Relaxed crystal structures

Na4Ba5Pd5 (Pm), relaxed in PBEsol:
{"group": "Pm", "cell": {"a": 10.72, "b": 4.183, "c": 10.846, "beta": 110.81}, "sites": [["Na", "1a", 0, 0, 0], ["Na", "1a", 0.2301, 0, 0.3478], ["Na", "1a", 0.5888, 0, 0.6037], ["Na", "1b", 0.578, 0.5, 0.354], ["Ba", "1b", 0.2853, 0.5, 0.6635], ["Ba", "1b", 0.3164, 0.5, 0.0469], ["Ba", "1b", 0.6544, 0.5, 0.9589], ["Ba", "1b", 0.9039, 0.5, 0.3025], ["Ba", "1b", 0.9185, 0.5, 0.6754], ["Pd", "1a", 0.0541, 0, 0.5335], ["Pd", "1a", 0.1575, 0, 0.8118], ["Pd", "1a", 0.4316, 0, 0.9098], ["Pd", "1a", 0.6131, 0, 0.1648], ["Pd", "1a", 0.7802, 0, 0.4249]]}
